Relaxed structures from a DFT study of Sb on Si's site at the 30° Shockley partial in Si (Fd-3m)

They can include metastable forms and reference structures, such as a clean host or a free molecule. Learned potentials proposed many of the starting structures, and made any amorphous part.

The defect in the dipole's cell (SbSi575, charge +1), relaxed in r2SCAN:
576
Lattice="20.5541 -18.8822 0.9265 19.5229 18.8822 -0.7957 0 0 15.3992" pbc="T T T"
Si 11.998 9.02 -0.318
Si 27.568 9.824 -0.265
Si 16.501 5.886 -0.151
Si 25.381 6.672 -0.177
Si 25.363 9.021 -0.185
Si 14.237 9.802 -0.201
Si 14.271 12.169 -0.178
Si 16.55 3.53 -0.086
Si 23.224 3.532 -0.074
Si 23.172 5.884 -0.126
Si 18.726 6.666 -0.123
Si 18.709 9.022 -0.138
Si 20.932 9.805 -0.134
Si 20.942 12.162 -0.104
Si 23.161 12.948 -0.131
Si 16.51 12.951 -0.113
Si 23.196 15.304 -0.064
Si 21.017 2.741 -0.048
Si 16.571 15.31 -0.039
Si 18.812 16.106 -0.014
Si 12.379 -0.413 0.139
Si 18.911 -0.398 0.08
Si 14.55 0.387 0.067
Si 21.114 0.388 0.059
Si 12.422 -2.78 0.265
Si 25.742 -2.737 0.25
Si 28.048 -6.696 0.402
Si 10.289 -6.036 0.435
Si 10.284 -3.728 0.436
Sb 30.342 -3.433 0.406
Si 30.322 -6.031 0.509
Si 8.049 -6.727 0.555
Si 5.879 -2.775 0.671
Si 5.953 -0.394 0.85
Si 32.806 -2.657 0.857
Si 3.789 0.407 0.942
Si 39.557 -0.408 1.069
Si 37.368 0.401 1.122
Si 4.064 2.762 1.164
Si 6.333 3.525 1.244
Si 32.853 -0.323 1.29
Si 6.375 5.889 1.319
Si 33.12 3.612 1.435
Si 33.135 5.95 1.48
Si 8.625 6.638 1.519
Si 28.701 6.718 1.608
Si 28.689 9.056 1.631
Si 10.881 9.808 1.59
Si 9.186 -0.626 1.716
Si 10.95 2.691 1.68
Si 30.91 2.877 1.651
Si 13.138 5.874 1.681
Si 26.505 5.9 1.736
Si 15.361 9.026 1.739
Si 24.254 9.799 1.75
Si 13.174 3.512 1.761
Si 26.545 3.548 1.787
Si 19.842 5.88 1.81
Si 15.368 6.664 1.759
Si 22.059 6.664 1.8
Si 22.039 9.016 1.788
Si 17.592 9.807 1.785
Si 24.255 12.147 1.776
Si 17.613 12.166 1.816
Si 19.841 12.952 1.831
Si 24.472 0.395 1.938
Si 17.678 2.743 1.862
Si 24.347 2.748 1.85
Si 19.895 3.526 1.866
Si 19.894 15.309 1.904
Si 22.118 16.106 1.885
Si 15.595 -0.401 2.041
Si 22.268 -0.399 1.975
Si 28.819 -0.337 1.952
Si 11.246 0.365 2.036
Si 17.799 0.391 2.002
Si 17.968 -16.112 2.097
Si 20.193 -15.319 2.079
Si 20.172 -3.536 2.111
Si 15.723 -2.755 2.127
Si 22.388 -2.752 2.117
Si 20.24 -12.962 2.151
Si 15.824 -12.156 2.205
Si 22.47 -12.18 2.168
Si 15.822 -9.807 2.229
Si 22.484 -9.821 2.197
Si 18.038 -9.026 2.192
Si 24.717 -9.045 2.244
Si 18.014 -6.673 2.179
Si 24.7 -6.682 2.222
Si 13.57 -5.906 2.242
Si 20.23 -5.89 2.169
Si 13.526 -3.554 2.192
Si 26.861 -3.535 2.227
Si 11.388 -9.065 2.348
Si 26.934 -5.898 2.309
Si 9.17 -2.886 2.327
Si 30.897 0.617 2.273
Si 29.198 -9.863 2.407
Si 11.375 -6.727 2.371
Si 29.04 -2.642 2.437
Si 31.47 -6.696 2.499
Si 6.943 -5.957 2.5
Si 6.962 -3.619 2.546
Si 33.715 -5.92 2.667
Si 7.257 0.363 2.698
Si 33.794 -3.558 2.789
Si 36.049 -2.77 2.832
Si 2.72 -0.407 2.861
Si 0.53 0.399 2.914
Si 36.302 -0.413 3.045
Si 34.145 0.405 3.149
Si 7.478 2.703 3.152
Si 34.207 2.782 3.315
Si 32.029 6.719 3.424
Si 9.748 3.428 3.537
Si 29.794 3.72 3.543
Si 9.753 5.818 3.479
Si 29.789 6.028 3.543
Si 12 9.013 3.543
Si 11.99 6.635 3.582
Si 27.582 9.81 3.584
Si 14.317 2.733 3.728
Si 27.65 2.787 3.718
Si 16.495 5.881 3.7
Si 23.182 5.884 3.721
Si 18.721 6.664 3.727
Si 25.392 6.676 3.67
Si 18.708 9.021 3.712
Si 25.369 9.025 3.663
Si 14.235 9.806 3.654
Si 20.932 9.806 3.715
Si 14.261 12.175 3.685
Si 20.948 12.163 3.744
Si 16.503 12.952 3.745
Si 23.17 12.95 3.717
Si 21.024 2.742 3.799
Si 16.542 3.524 3.766
Si 23.232 3.53 3.774
Si 16.567 15.31 3.833
Si 23.218 15.308 3.781
Si 18.802 16.107 3.847
Si 18.953 -0.396 3.918
Si 25.519 -0.394 3.911
Si 14.437 0.384 3.948
Si 21.156 0.39 3.897
Si 27.686 0.424 3.853
Si 21.278 -16.115 3.997
Si 16.892 -15.307 4.047
Si 23.52 -15.323 4.022
Si 19.052 -2.75 4.026
Si 12.225 -0.431 4.046
Si 16.921 -12.953 4.112
Si 23.575 -12.964 4.096
Si 19.14 -12.17 4.085
Si 19.145 -9.814 4.114
Si 21.368 -9.034 4.118
Si 21.346 -6.678 4.103
Si 16.902 -5.892 4.104
Si 23.571 -5.899 4.132
Si 16.845 -3.54 4.051
Si 23.508 -3.543 4.068
Si 12.414 -2.776 4.122
Si 25.723 -2.742 4.117
Si 25.818 -12.191 4.161
Si 12.509 -9.832 4.244
Si 25.841 -9.824 4.183
Si 14.714 -9.028 4.164
Si 14.692 -6.68 4.155
Si 28.082 -9.048 4.302
Si 28.087 -6.668 4.257
Si 10.245 -5.916 4.292
Si 10.225 -3.555 4.299
Si 30.354 -3.457 4.323
Si 8.046 -6.726 4.407
Si 30.324 -5.848 4.357
Si 5.92 -2.793 4.514
Si 6.133 -0.431 4.637
Si 32.638 -2.722 4.673
Si 3.927 0.391 4.746
Si 30.939 0.615 4.726
Si 32.993 -0.393 5.034
Si 39.5 -0.407 4.961
Si 37.309 0.4 5.029
Si 4.085 2.755 5.003
Si 6.347 3.517 5.077
Si 6.385 5.886 5.16
Si 33.135 3.62 5.259
Si 33.141 5.956 5.326
Si 30.935 2.87 5.374
Si 8.631 6.641 5.364
Si 10.875 9.836 5.431
Si 10.922 2.677 5.545
Si 13.13 5.861 5.537
Si 28.697 6.724 5.506
Si 28.688 9.06 5.504
Si 13.159 3.495 5.617
Si 26.536 3.557 5.641
Si 26.498 5.907 5.595
Si 15.362 6.656 5.61
Si 22.061 6.664 5.645
Si 15.359 9.019 5.589
Si 22.038 9.016 5.635
Si 17.592 9.802 5.634
Si 24.253 9.798 5.598
Si 24.251 12.145 5.629
Si 28.987 -0.352 5.693
Si 17.683 2.744 5.707
Si 24.341 2.749 5.708
Si 19.898 3.528 5.713
Si 19.845 5.881 5.657
Si 17.616 12.161 5.664
Si 19.845 12.95 5.678
Si 19.903 15.307 5.75
Si 22.129 16.107 5.726
Si 15.63 -0.402 5.845
Si 17.825 0.392 5.822
Si 24.437 0.395 5.832
Si 20.187 -15.317 5.937
Si 22.242 -0.4 5.854
Si 17.959 -16.113 5.958
Si 20.237 -12.96 6.004
Si 22.467 -12.174 6.021
Si 22.485 -9.815 6.047
Si 18.038 -9.025 6.044
Si 18.011 -6.673 6.033
Si 20.228 -5.891 6.021
Si 13.532 -3.557 6.04
Si 20.166 -3.537 5.965
Si 15.728 -2.756 5.968
Si 22.38 -2.753 5.972
Si 11.089 0.346 5.987
Si 15.828 -12.152 6.051
Si 15.823 -9.805 6.08
Si 24.719 -9.036 6.095
Si 24.71 -6.673 6.071
Si 13.575 -5.909 6.084
Si 26.944 -5.88 6.149
Si 26.912 -3.513 6.064
Si 29.146 -2.685 6.148
Si 11.388 -9.067 6.173
Si 11.379 -6.731 6.171
Si 29.202 -9.858 6.252
Si 31.45 -6.661 6.322
Si 9.144 -2.875 6.305
Si 6.937 -5.96 6.354
Si 6.945 -3.623 6.425
Si 33.694 -5.899 6.524
Si 33.738 -3.53 6.614
Si 36.001 -2.763 6.682
Si 2.782 -0.406 6.658
Si 0.591 0.399 6.725
Si 7.092 0.393 6.651
Si 36.159 -0.399 6.938
Si 9.142 -0.623 6.961
Si 33.953 0.425 7.049
Si 7.449 2.722 7.021
Si 34.162 2.788 7.168
Si 9.746 5.826 7.331
Si 32.031 6.72 7.273
Si 9.733 3.438 7.393
Si 29.85 3.551 7.377
Si 29.832 5.911 7.385
Si 11.985 6.644 7.429
Si 11.995 9.025 7.381
Si 27.567 9.826 7.434
Si 16.502 5.886 7.549
Si 25.379 6.678 7.522
Si 25.362 9.024 7.514
Si 14.234 9.808 7.499
Si 14.262 12.176 7.522
Si 27.844 0.427 7.628
Si 14.332 2.731 7.574
Si 27.659 2.773 7.553
Si 16.55 3.53 7.614
Si 23.222 3.533 7.624
Si 23.171 5.885 7.573
Si 18.726 6.666 7.576
Si 18.71 9.022 7.562
Si 20.933 9.805 7.566
Si 20.943 12.161 7.596
Si 23.162 12.948 7.569
Si 16.504 12.952 7.587
Si 23.199 15.304 7.635
Si 25.632 -0.393 7.727
Si 21.015 2.742 7.651
Si 16.564 15.311 7.662
Si 18.806 16.107 7.686
Si 21.292 -16.115 7.841
Si 12.379 -0.413 7.839
Si 18.909 -0.398 7.779
Si 14.551 0.385 7.766
Si 21.112 0.389 7.757
Si 16.865 -15.315 7.901
Si 23.532 -15.324 7.862
Si 23.582 -12.965 7.939
Si 19.133 -12.173 7.937
Si 16.834 -3.538 7.903
Si 23.524 -3.536 7.91
Si 19.04 -2.751 7.876
Si 25.749 -2.743 7.947
Si 16.91 -12.958 7.964
Si 25.824 -12.195 8.005
Si 19.145 -9.817 7.964
Si 25.844 -9.826 8.029
Si 14.708 -9.032 8.015
Si 21.369 -9.033 7.969
Si 14.681 -6.683 8.008
Si 21.351 -6.676 7.951
Si 16.891 -5.892 7.956
Si 23.576 -5.894 7.979
Si 12.422 -2.78 7.965
Si 12.494 -9.816 8.095
Si 28.083 -9.044 8.148
Si 28.087 -6.663 8.101
Si 10.289 -6.036 8.134
Si 10.284 -3.728 8.135
Si 30.333 -3.445 8.138
Si 30.321 -5.837 8.203
Si 8.049 -6.726 8.255
Si 5.882 -2.774 8.371
Si 32.601 -2.712 8.534
Si 5.954 -0.393 8.549
Si 3.79 0.409 8.642
Si 39.555 -0.408 8.769
Si 37.365 0.399 8.823
Si 4.066 2.763 8.863
Si 6.334 3.528 8.943
Si 32.823 -0.371 8.983
Si 6.377 5.892 9.018
Si 33.117 3.613 9.133
Si 33.135 5.951 9.179
Si 8.626 6.643 9.217
Si 30.907 2.883 9.347
Si 28.7 6.722 9.306
Si 28.689 9.059 9.33
Si 10.876 9.834 9.277
Si 9.186 -0.626 9.416
Si 10.95 2.691 9.379
Si 13.139 5.872 9.377
Si 26.503 5.907 9.433
Si 15.36 9.027 9.436
Si 24.346 2.75 9.548
Si 13.174 3.51 9.46
Si 26.541 3.556 9.478
Si 19.843 5.88 9.51
Si 15.368 6.665 9.458
Si 22.059 6.664 9.5
Si 22.039 9.016 9.488
Si 17.592 9.807 9.483
Si 24.254 9.8 9.45
Si 24.256 12.148 9.476
Si 17.611 12.166 9.513
Si 19.84 12.952 9.53
Si 28.83 -0.368 9.634
Si 24.469 0.396 9.63
Si 17.679 2.743 9.562
Si 19.895 3.526 9.566
Si 19.896 15.308 9.599
Si 22.119 16.106 9.582
Si 15.595 -0.402 9.741
Si 22.265 -0.399 9.672
Si 11.246 0.365 9.736
Si 17.799 0.391 9.702
Si 17.967 -16.114 9.797
Si 20.193 -15.319 9.779
Si 20.167 -3.537 9.808
Si 15.723 -2.755 9.827
Si 22.381 -2.751 9.809
Si 20.24 -12.962 9.85
Si 15.823 -12.155 9.904
Si 22.47 -12.18 9.867
Si 15.822 -9.807 9.929
Si 22.485 -9.821 9.896
Si 18.037 -9.026 9.891
Si 24.717 -9.043 9.942
Si 18.013 -6.674 9.878
Si 24.704 -6.681 9.919
Si 13.57 -5.906 9.942
Si 20.229 -5.891 9.867
Si 13.525 -3.553 9.892
Si 26.894 -3.528 9.91
Si 11.388 -9.063 10.048
Si 26.934 -5.891 9.994
Si 9.171 -2.886 10.027
Si 29.117 -2.698 9.974
Si 30.891 0.623 9.953
Si 29.201 -9.856 10.1
Si 11.375 -6.726 10.07
Si 31.454 -6.664 10.159
Si 6.944 -5.957 10.2
Si 6.963 -3.619 10.246
Si 33.701 -5.905 10.364
Si 33.749 -3.54 10.44
Si 7.258 0.363 10.397
Si 36.018 -2.771 10.519
Si 2.72 -0.407 10.559
Si 0.53 0.399 10.612
Si 36.292 -0.416 10.741
Si 34.128 0.388 10.83
Si 7.478 2.704 10.85
Si 34.201 2.769 11.008
Si 32.028 6.721 11.123
Si 9.748 3.429 11.235
Si 29.791 3.725 11.238
Si 9.754 5.819 11.175
Si 29.788 6.032 11.242
Si 12 9.014 11.223
Si 11.991 6.636 11.274
Si 14.234 9.809 11.35
Si 27.583 9.81 11.284
Si 14.318 2.733 11.427
Si 27.646 2.792 11.402
Si 16.495 5.882 11.399
Si 23.182 5.884 11.421
Si 18.721 6.664 11.427
Si 25.392 6.676 11.37
Si 18.708 9.021 11.411
Si 25.369 9.026 11.364
Si 20.932 9.806 11.415
Si 14.258 12.18 11.373
Si 20.948 12.163 11.443
Si 16.501 12.953 11.441
Si 23.17 12.95 11.416
Si 27.674 0.431 11.509
Si 21.024 2.743 11.499
Si 16.543 3.524 11.466
Si 23.232 3.531 11.472
Si 16.566 15.312 11.509
Si 23.218 15.307 11.48
Si 18.802 16.107 11.537
Si 18.952 -0.396 11.617
Si 25.511 -0.391 11.605
Si 14.438 0.384 11.648
Si 21.156 0.39 11.595
Si 21.278 -16.115 11.696
Si 16.886 -15.312 11.745
Si 23.52 -15.323 11.721
Si 19.052 -2.749 11.725
Si 12.225 -0.431 11.746
Si 16.918 -12.956 11.811
Si 23.575 -12.964 11.795
Si 19.138 -12.172 11.784
Si 19.143 -9.816 11.813
Si 21.367 -9.035 11.817
Si 21.344 -6.679 11.801
Si 16.902 -5.892 11.804
Si 23.569 -5.9 11.827
Si 16.845 -3.54 11.751
Si 23.501 -3.544 11.755
Si 12.415 -2.776 11.822
Si 25.712 -2.742 11.779
Si 25.818 -12.192 11.86
Si 12.509 -9.831 11.943
Si 25.841 -9.824 11.88
Si 14.714 -9.028 11.864
Si 14.692 -6.679 11.855
Si 28.087 -6.668 11.942
Si 30.357 -3.459 11.937
Si 28.082 -9.048 11.996
Si 10.245 -5.915 11.992
Si 30.323 -5.849 12.042
Si 10.225 -3.555 12
Si 8.046 -6.726 12.107
Si 5.921 -2.793 12.213
Si 6.133 -0.432 12.336
Si 32.633 -2.721 12.361
Si 3.926 0.39 12.445
Si 30.938 0.627 12.404
Si 32.984 -0.393 12.729
Si 39.498 -0.408 12.657
Si 37.307 0.4 12.721
Si 4.084 2.753 12.702
Si 6.347 3.515 12.776
Si 6.384 5.883 12.859
Si 33.135 3.621 12.951
Si 33.141 5.957 13.023
Si 30.934 2.875 13.07
Si 8.631 6.638 13.062
Si 10.882 9.813 13.12
Si 10.922 2.678 13.244
Si 13.129 5.864 13.232
Si 28.697 6.723 13.206
Si 28.688 9.059 13.205
Si 13.158 3.497 13.315
Si 26.538 3.552 13.336
Si 26.499 5.904 13.293
Si 15.362 6.657 13.308
Si 22.061 6.664 13.345
Si 15.359 9.02 13.284
Si 22.038 9.016 13.335
Si 17.592 9.803 13.333
Si 24.253 9.797 13.299
Si 24.251 12.145 13.33
Si 28.964 -0.295 13.361
Si 17.683 2.744 13.407
Si 24.341 2.75 13.407
Si 19.898 3.527 13.413
Si 19.845 5.881 13.357
Si 17.616 12.162 13.36
Si 19.845 12.951 13.376
Si 19.9 15.308 13.444
Si 22.127 16.106 13.424
Si 15.63 -0.402 13.545
Si 17.826 0.392 13.523
Si 24.434 0.396 13.528
Si 20.186 -15.318 13.635
Si 29.034 -2.63 13.641
Si 22.24 -0.401 13.552
Si 17.958 -16.113 13.654
Si 20.236 -12.961 13.703
Si 15.829 -12.152 13.749
Si 22.465 -12.177 13.72
Si 22.483 -9.818 13.746
Si 18.039 -9.025 13.743
Si 18.012 -6.673 13.732
Si 20.228 -5.891 13.72
Si 13.532 -3.557 13.74
Si 20.169 -3.537 13.664
Si 26.851 -3.526 13.741
Si 15.729 -2.755 13.668
Si 22.383 -2.753 13.667
Si 11.089 0.346 13.686
Si 15.823 -9.804 13.779
Si 24.717 -9.041 13.793
Si 24.703 -6.678 13.768
Si 13.575 -5.909 13.784
Si 26.94 -5.893 13.835
Si 29.2 -9.862 13.946
Si 11.388 -9.067 13.873
Si 11.379 -6.731 13.872
Si 31.467 -6.69 13.987
Si 9.144 -2.875 14.005
Si 6.937 -5.96 14.054
Si 6.944 -3.624 14.125
Si 33.703 -5.905 14.225
Si 33.775 -3.534 14.279
Si 36.029 -2.761 14.369
Si 2.781 -0.407 14.357
Si 0.589 0.397 14.422
Si 7.091 0.392 14.351
Si 36.164 -0.396 14.633
Si 9.141 -0.623 14.661
Si 33.96 0.439 14.732
Si 7.448 2.721 14.721
Si 34.165 2.798 14.863
Si 9.746 5.825 15.03
Si 32.031 6.718 14.972
Si 9.732 3.438 15.092
Si 29.853 3.546 15.079
Si 29.832 5.907 15.086
Si 11.986 6.641 15.128
Si 27.835 0.426 15.329
Si 14.331 2.734 15.273
Si 27.659 2.774 15.255
Si 25.624 -0.389 15.427
Si 21.29 -16.117 15.54
Si 16.869 -15.312 15.599
Si 23.53 -15.328 15.562
Si 23.578 -12.97 15.638
Si 19.134 -12.172 15.637
Si 16.837 -3.538 15.603
Si 23.52 -3.538 15.611
Si 19.044 -2.751 15.577
Si 16.911 -12.955 15.663
Si 25.82 -12.206 15.704
Si 19.145 -9.816 15.664
Si 25.833 -9.839 15.729
Si 14.708 -9.033 15.714
Si 21.369 -9.033 15.668
Si 14.681 -6.683 15.708
Si 21.35 -6.676 15.651
Si 16.892 -5.892 15.656
Si 23.577 -5.895 15.679
Si 12.494 -9.818 15.794
Si 28.072 -9.072 15.848
